Relaxed surfaces of PBa2Cl2K (P-3m1)

Miller indices refer to the conventional cell with roughly a = 4.6 Å, c = 11.0 Å. A slab's termination, or an adsorbate's site, needn't be the most stable one. Unless it was free, the lattice is the bulk crystal's, which may come from another functional.

A (01-12) slab (10 Ba, 10 Cl, 5 K and 5 P atoms), relaxed in r2SCAN+rVV10:
30
Lattice="4.6052 0 0 0 13.5249 0 0 0 28.8436" pbc="T T F"
Cl 2.303 2.319 7.975
Ba 0 9.104 7.966
P 2.303 11.123 8.032
Ba 0 13.313 8.042
K 0 4.467 8.052
Cl 2.303 6.649 8.091
Ba 2.303 11.381 11.137
P 0 0.009 11.176
Cl 0 4.638 11.154
K 2.303 6.774 11.204
Cl 0 8.912 11.227
Ba 2.303 2.165 11.26
Ba 0 0.203 14.334
Cl 2.303 6.982 14.339
P 2.303 2.352 14.422
K 0 9.115 14.422
Ba 0 4.501 14.51
Cl 2.303 11.247 14.504
Ba 2.303 2.539 17.584
Cl 0 9.317 17.617
K 2.303 11.455 17.64
Cl 0 0.066 17.69
P 0 4.695 17.668
Ba 2.303 6.848 17.706
K 0 0.237 20.792
Ba 0 4.916 20.801
P 2.303 7.106 20.811
Cl 2.303 11.58 20.753
Cl 2.303 2.385 20.868
Ba 0 9.126 20.878

A (01-13) slab (20 Ba, 20 Cl, 10 K and 10 P atoms), relaxed in r2SCAN+rVV10 with the first 22 atoms held:
60
Lattice="9.2105 0 0 -2.3026 16.2004 0 0 0 29.2444" pbc="T T F"
P 0 0 12.281
P 4.605 0 12.281
Ba 0 14.073 12.64
Ba 4.605 14.073 12.64
Cl 2.303 11.69 13.278
Cl 6.908 11.69 13.278
K 0 9.573 13.626
K 4.605 9.573 13.626
Cl 2.303 7.455 13.973
Cl 6.908 7.455 13.973
Ba 0 5.073 14.611
Ba 4.605 5.073 14.611
P 2.303 2.946 14.97
P 6.908 2.946 14.97
Ba 0 0.818 15.329
Ba 4.605 0.818 15.329
Cl 0 14.636 15.967
Cl 4.605 14.636 15.967
K 2.303 12.518 16.314
K 6.908 12.518 16.314
Cl 0 10.401 16.662
Cl 4.605 10.401 16.662
Cl 2.305 5.559 7.983
K 0.167 3.572 8.332
K 4.438 3.568 8.333
Cl 6.91 1.697 8.632
Cl 2.3 1.43 8.678
Ba 2.305 15.316 9.248
Ba 6.905 15.316 9.249
P 0.005 13.187 9.663
P 4.6 13.183 9.665
Ba 2.301 11.181 9.995
Ba 6.909 11.2 10.003
Cl -0.035 8.871 10.633
Cl 4.641 8.872 10.633
K 2.304 6.715 10.772
K 6.908 6.768 11.005
Cl -0.064 4.569 11.27
Cl 4.67 4.568 11.27
Ba 2.303 2.122 11.927
Ba 6.908 2.133 11.935
Ba 6.908 7.98 17.234
Ba 2.303 7.982 17.292
P 0.012 5.869 17.695
P 4.593 5.87 17.695
Ba 2.303 3.688 17.967
Ba 6.908 3.724 18.139
Cl 0.031 1.29 18.561
Cl 4.573 1.286 18.561
K -0.005 15.406 18.968
K 4.61 15.445 18.974
Cl 2.308 13.286 19.322
Cl 6.901 13.283 19.33
Ba 0.023 10.943 19.877
Ba 4.582 10.945 19.877
P 6.908 8.994 20.189
P 2.302 8.925 20.276
Ba -0.11 6.856 20.685
Ba 4.716 6.857 20.685
Cl 6.907 4.659 21.212

A (0001) slab (4 Ba, 4 Cl, 2 K and 2 P atoms), relaxed in r2SCAN+rVV10:
12
Lattice="4.6052 0 0 0 7.9765 0 0 0 26.7223" pbc="T T F"
K 0 0.041 8.331
Cl 2.303 6.682 9.528
Cl 0 2.628 9.639
Ba 2.303 1.396 11.664
Ba 0 5.253 11.665
P 0 7.957 13.294
P 2.303 4.008 13.428
Ba 0 2.593 15.059
Ba 2.303 6.712 15.057
Cl 2.303 1.361 17.084
Cl 0 5.283 17.194
K 2.303 3.947 18.392

A (01-11) slab (16 Ba, 16 Cl, 8 K and 8 P atoms), relaxed in r2SCAN+rVV10:
48
Lattice="9.2105 0 0 -2.3026 11.6277 0 0 0 30.7853" pbc="T T F"
K 0 5.464 8.089
Cl 2.183 7.397 8.649
Cl 7.024 7.387 8.677
Ba 4.613 9.613 9.166
Ba -0.008 9.702 9.186
P 9.187 0.016 9.785
P 2.327 11.565 9.836
Ba 2.348 2.025 10.463
Ba 6.864 2.026 10.47
Cl 0.008 4.437 10.938
Cl 4.598 4.404 11.097
K 2.34 6.509 11.61
K 6.873 6.481 11.632
Cl -0.012 8.553 12.265
Cl 4.618 8.569 12.27
Ba 6.904 10.953 12.843
Ba 2.306 10.928 12.882
P 2.303 1.372 13.505
P 6.907 1.373 13.531
Ba 0.001 3.423 14.182
Ba 4.604 3.424 14.192
Cl 6.915 5.835 14.727
Cl 2.296 5.85 14.704
K -0.007 7.873 15.387
K 4.612 7.859 15.399
Cl 2.309 9.881 16.082
Cl 6.901 9.897 16.059
Ba 2.303 0.68 16.593
Ba 6.907 0.681 16.603
P 0 2.731 17.254
P 4.605 2.732 17.281
Ba 2.299 4.803 17.903
Ba 6.911 4.778 17.942
Cl -0.013 7.163 18.516
Cl 4.617 7.179 18.52
K 2.265 9.222 19.175
K 6.943 9.251 19.153
Cl 0.007 11.328 19.689
Cl 4.597 11.294 19.848
Ba 0.043 2.078 20.315
Ba 4.56 2.079 20.322
P 2.278 4.167 20.949
P 6.931 4.088 21
Ba 4.614 6.029 21.599
Ba -0.008 6.118 21.619
Cl 2.422 8.334 22.136
Cl 6.792 8.345 22.108
K 4.605 10.268 22.696

A (01-13) slab (20 Ba, 20 Cl, 10 K and 10 P atoms), relaxed in r2SCAN+rVV10:
60
Lattice="9.2105 0 0 -2.3026 16.2004 0 0 0 29.2444" pbc="T T F"
K 0 3.314 7.985
Cl 2.227 1.429 8.321
Cl 6.983 1.43 8.321
Ba 6.908 15.297 8.859
Ba 2.303 15.365 8.86
P 0.01 13.163 9.309
P 4.595 13.163 9.307
Ba 2.302 11.196 9.658
Ba 6.909 11.197 9.654
Cl -0.003 8.793 10.266
Cl 4.61 8.836 10.279
K 2.342 6.743 10.714
K 6.87 6.74 10.717
Cl 0.001 4.612 10.758
Cl 4.605 4.648 11.052
Ba 2.341 2.146 11.521
Ba 6.869 2.146 11.521
P 0 0.03 11.87
P 4.605 0.001 11.913
Ba -0.007 14.095 12.273
Ba 4.612 14.094 12.272
Cl 2.303 11.675 12.883
Cl 6.907 11.674 12.878
K 0.001 9.595 13.301
K 4.604 9.595 13.311
Cl 2.296 7.486 13.678
Cl 6.914 7.487 13.68
Ba 0 5.066 14.297
Ba 4.605 5.067 14.321
P 2.303 2.946 14.622
P 6.908 2.946 14.622
Ba 0 0.824 14.924
Ba 4.605 0.825 14.948
Cl 0.007 14.606 15.566
Cl 4.599 14.604 15.564
K 2.301 12.496 15.944
K 6.909 12.496 15.934
Cl -0.001 10.416 16.362
Cl 4.606 10.418 16.367
Ba 2.309 7.997 16.972
Ba 6.901 7.997 16.973
P 0 5.89 17.331
P 4.605 5.861 17.375
Ba 2.264 3.745 17.724
Ba 6.947 3.745 17.724
Cl 0.001 1.243 18.192
Cl 4.604 1.279 18.487
K -0.039 15.349 18.53
K 4.644 15.352 18.527
Cl 2.306 13.298 18.979
Cl 6.903 13.255 18.966
Ba 0 10.895 19.586
Ba 4.604 10.894 19.59
P 2.292 8.928 19.935
P 6.918 8.929 19.937
Ba 0 6.727 20.384
Ba 4.606 6.795 20.385
Cl 2.378 4.462 20.924
Cl 6.833 4.461 20.923
K 4.605 2.577 21.26

A (01-12) slab (14 Ba, 14 Cl, 7 K and 7 P atoms), relaxed in r2SCAN+rVV10 with the first 10 atoms held:
42
Lattice="4.6052 0 0 0 13.5249 0 0 0 35.2852" pbc="T T F"
Ba 0 4.509 14.493
Cl 2.303 11.259 14.502
Ba 2.303 2.548 17.571
P 0 4.704 17.643
Cl 0 9.322 17.562
K 2.303 11.467 17.643
Cl 0 0.086 17.723
Ba 2.303 6.861 17.714
Ba 0 4.9 20.792
Cl 2.303 11.674 20.783
Cl 2.303 2.319 7.975
Ba 0 9.104 7.966
P 2.303 11.123 8.032
Ba 0 13.313 8.042
K 0 4.467 8.052
Cl 2.303 6.649 8.091
Ba 2.303 11.381 11.137
P 0 0.009 11.176
Cl 0 4.638 11.154
K 2.303 6.774 11.204
Cl 0 8.912 11.227
Ba 2.303 2.165 11.26
Ba 0 0.203 14.334
Cl 2.303 6.982 14.339
P 2.303 2.352 14.422
K 0 9.115 14.422
K 0 0.294 20.863
Cl 2.303 2.427 20.946
P 2.303 7.056 20.863
Ba 0 9.206 20.952
Ba 2.303 7.243 24.025
Cl 0 0.496 24.059
K 2.303 2.634 24.081
Cl 0 4.77 24.131
P 0 9.4 24.109
Ba 2.303 11.552 24.148
Cl 2.303 2.759 27.195
K 0 4.941 27.233
Ba 0 9.62 27.243
Ba 0 0.305 27.319
Cl 2.303 7.09 27.31
P 2.303 11.811 27.253
